Relaxed structures: Fm-3m BaO(100) on Pnma CuSbS2(001)

3 cells of BaO(100) on 2 of CuSbS2(001), with [011] along [010]; the film is strained by +3.3% and −3.4% in the plane and +0.1% along its normal. The learned potential PET-MAD placed the film on the substrate, for up to three pairs of terminations. DFT then relaxed up to 6 Å on each side of the interface, with the rest of the substrate held and the rest of the film rigid, and the same atoms of each slab alone.

The interface (21 Ba, 16 Cu, 21 O, 32 S and 16 Sb atoms), relaxed in r2SCAN+rVV10:
106
Lattice="3.7688 0 0 0 12.0849 0 0 0 60.48" pbc="T T F"
S 0.941 2.344 7.379
S 0.941 8.387 7.379
Cu 0.945 4.447 8.044
Cu 0.945 10.49 8.044
S 2.829 5.472 8.47
S 2.829 11.514 8.47
Sb 2.827 1.809 9.021
Sb 2.827 7.851 9.021
Sb 0.94 4.441 11.003
Sb 0.94 10.484 11.003
S 0.942 0.787 11.464
S 0.942 6.83 11.464
Cu 2.827 1.506 12.529
Cu 2.827 7.549 12.529
S 2.827 3.78 12.615
S 2.827 9.822 12.615
S 2.827 0.758 14.682
S 2.827 6.801 14.682
Cu 2.827 4.528 14.768
Cu 2.827 10.57 14.768
S 0.942 3.773 15.852
S 0.942 9.816 15.852
Sb 0.942 1.37 16.336
Sb 0.942 7.412 16.336
Sb 2.827 4.672 18.169
Sb 2.827 10.715 18.169
S 2.827 2.269 18.653
S 2.827 8.311 18.653
Cu 0.942 1.515 19.737
Cu 0.942 7.557 19.737
S 0.942 5.284 19.823
S 0.942 11.327 19.823
S 0.942 2.263 21.89
S 0.942 8.305 21.89
Cu 0.942 4.536 21.976
Cu 0.942 10.579 21.976
S 2.827 5.29 23.059
S 2.827 11.333 23.059
Sb 2.827 1.651 23.544
Sb 2.827 7.694 23.544
Sb 0.942 4.391 25.377
Sb 0.942 10.434 25.377
S 0.942 0.752 25.861
S 0.942 6.795 25.861
Cu 2.827 1.506 26.944
Cu 2.827 7.549 26.944
S 2.827 3.78 27.031
S 2.827 9.822 27.031
S 2.827 0.758 29.097
S 2.827 6.801 29.097
Cu 2.827 4.528 29.184
Cu 2.827 10.57 29.184
S 0.943 3.769 30.201
S 0.941 9.759 30.207
Sb 0.943 1.417 30.769
Sb 0.943 7.376 30.792
Sb 2.818 10.767 32.288
Sb 2.826 4.697 32.568
S 2.82 2.327 33.271
S 2.817 8.528 33.276
S 0.937 11.512 33.879
S 0.945 5.302 34.153
Cu 0.932 1.618 34.537
Cu 0.927 9.161 34.65
O 0.928 1.507 36.516
Ba 2.815 3.553 36.523
Ba 2.816 11.457 36.526
Ba 2.808 7.274 36.555
O 0.925 9.352 36.582
O 0.913 5.46 37.014
O 2.811 11.472 39.148
Ba 0.928 1.425 39.271
O 2.813 3.336 39.312
O 2.811 7.498 39.33
Ba 0.927 9.412 39.285
Ba 0.941 5.412 39.44
O 0.926 1.393 42.105
Ba 2.811 3.407 42.105
O 0.926 5.421 42.105
Ba 2.811 7.436 42.105
O 0.926 9.45 42.105
Ba 2.811 11.464 42.105
Ba 0.926 1.393 44.866
O 2.811 3.407 44.866
Ba 0.926 5.421 44.866
O 2.811 7.436 44.866
Ba 0.926 9.45 44.866
O 2.811 11.464 44.866
O 0.926 1.393 47.627
Ba 2.811 3.407 47.627
O 0.926 5.421 47.627
Ba 2.811 7.436 47.627
O 0.926 9.45 47.627
Ba 2.811 11.464 47.627
Ba 0.931 1.395 50.404
Ba 0.931 5.424 50.404
Ba 0.931 9.452 50.404
O 2.803 3.408 50.466
O 2.803 7.437 50.466
O 2.803 11.465 50.466
O 0.92 1.384 52.99
O 0.92 5.412 52.99
O 0.92 9.441 52.99
Ba 2.811 3.405 53.13
Ba 2.811 7.433 53.13
Ba 2.811 11.462 53.13

The strained slab of Fm-3m BaO(100) alone (21 Ba and 21 O atoms), relaxed in r2SCAN+rVV10:
42
Lattice="3.7688 0 0 0 12.0849 0 0 0 30.24" pbc="T T F"
Ba 2.809 3.411 6.862
Ba 2.809 7.44 6.862
Ba 2.809 11.468 6.862
O 0.922 1.395 7
O 0.922 5.423 7
O 0.922 9.451 7
O 2.808 3.412 9.505
O 2.808 7.44 9.505
O 2.808 11.469 9.505
Ba 0.926 1.397 9.586
Ba 0.926 5.425 9.586
Ba 0.926 9.453 9.586
O 0.926 1.398 12.358
Ba 2.811 3.412 12.358
O 0.926 5.426 12.358
Ba 2.811 7.44 12.358
O 0.926 9.454 12.358
Ba 2.811 11.469 12.358
Ba 0.926 1.398 15.12
O 2.811 3.412 15.12
Ba 0.926 5.426 15.12
O 2.811 7.44 15.12
Ba 0.926 9.454 15.12
O 2.811 11.469 15.12
O 0.926 1.398 17.881
Ba 2.811 3.412 17.881
O 0.926 5.426 17.881
Ba 2.811 7.44 17.881
O 0.926 9.454 17.881
Ba 2.811 11.469 17.881
Ba 0.931 1.4 20.658
O 2.803 3.413 20.72
Ba 0.931 5.428 20.658
O 2.803 7.441 20.72
Ba 0.931 9.457 20.658
O 2.803 11.469 20.72
O 0.921 1.389 23.244
O 0.921 5.417 23.244
O 0.921 9.445 23.244
Ba 2.811 3.41 23.384
Ba 2.811 7.438 23.384
Ba 2.811 11.466 23.384

The interface (21 Ba, 16 Cu, 21 O, 32 S and 16 Sb atoms), relaxed in r2SCAN+rVV10:
106
Lattice="3.7688 0 0 0 12.0849 0 0 0 60.48" pbc="T T F"
Sb 0.948 4.495 7.225
Sb 0.948 10.537 7.225
S 0.947 0.781 7.604
S 0.947 6.824 7.604
Cu 2.834 1.495 8.672
Cu 2.834 7.538 8.672
S 2.831 3.757 8.802
S 2.831 9.799 8.802
S 2.822 0.765 10.838
S 2.822 6.808 10.838
Cu 2.826 4.528 10.937
Cu 2.826 10.571 10.937
S 0.942 3.773 11.996
S 0.942 9.816 11.996
Sb 0.942 1.37 12.48
Sb 0.942 7.412 12.48
Sb 2.827 4.672 14.313
Sb 2.827 10.715 14.313
S 2.827 2.269 14.797
S 2.827 8.311 14.797
Cu 0.942 1.515 15.881
Cu 0.942 7.557 15.881
S 0.942 5.284 15.967
S 0.942 11.327 15.967
S 0.942 2.263 18.034
S 0.942 8.305 18.034
Cu 0.942 4.536 18.12
Cu 0.942 10.579 18.12
S 2.827 5.29 19.203
S 2.827 11.333 19.203
Sb 2.827 1.651 19.688
Sb 2.827 7.694 19.688
Sb 0.942 4.391 21.521
Sb 0.942 10.434 21.521
S 0.942 0.752 22.005
S 0.942 6.795 22.005
Cu 2.827 1.506 23.088
Cu 2.827 7.549 23.088
S 2.827 3.78 23.175
S 2.827 9.822 23.175
S 2.827 0.758 25.241
S 2.827 6.801 25.241
Cu 2.827 4.528 25.327
Cu 2.827 10.57 25.327
S 0.942 3.773 26.411
S 0.942 9.816 26.411
Sb 0.942 1.37 26.895
Sb 0.942 7.412 26.895
Sb 2.827 4.672 28.728
Sb 2.827 10.715 28.728
S 2.827 2.269 29.212
S 2.827 8.311 29.212
Cu 0.942 1.511 30.276
Cu 0.957 7.548 30.319
S 0.918 5.278 30.398
S 0.939 11.326 30.372
S 0.798 2.4 32.339
S 0.957 8.228 32.483
Cu 0.913 10.452 32.467
Cu 0.749 4.669 32.635
S 2.797 11.239 33.509
Sb 2.675 1.503 33.815
S 2.627 5.311 33.787
Sb 2.593 7.741 34.313
O 1.773 7.574 36.236
Ba 0.538 10.067 36.416
Ba 0.587 5.228 36.476
Ba 0.553 1.613 36.95
O 2.384 3.513 37.045
O 2.363 11.698 37.007
Ba 2.35 7.638 39.214
O 0.493 9.602 39.302
O 0.497 5.681 39.361
O 0.504 1.589 39.51
Ba 2.403 11.588 39.545
Ba 2.416 3.682 39.566
Ba 0.492 1.593 42.237
O 2.376 3.607 42.237
Ba 0.492 5.621 42.237
O 2.376 7.636 42.237
Ba 0.492 9.65 42.237
O 2.376 11.664 42.237
O 0.492 1.593 44.999
Ba 2.376 3.607 44.999
O 0.492 5.621 44.999
Ba 2.376 7.636 44.999
O 0.492 9.65 44.999
Ba 2.376 11.664 44.999
Ba 0.492 1.593 47.76
O 2.376 3.607 47.76
Ba 0.492 5.621 47.76
O 2.376 7.636 47.76
Ba 0.492 9.65 47.76
O 2.376 11.664 47.76
Ba 2.381 3.61 50.537
Ba 2.381 7.638 50.537
Ba 2.381 11.666 50.537
O 0.484 1.594 50.598
O 0.484 5.622 50.598
O 0.484 9.651 50.598
O 2.37 3.598 53.123
O 2.37 7.626 53.123
O 2.37 11.655 53.123
Ba 0.492 1.591 53.262
Ba 0.492 5.619 53.262
Ba 0.492 9.648 53.262
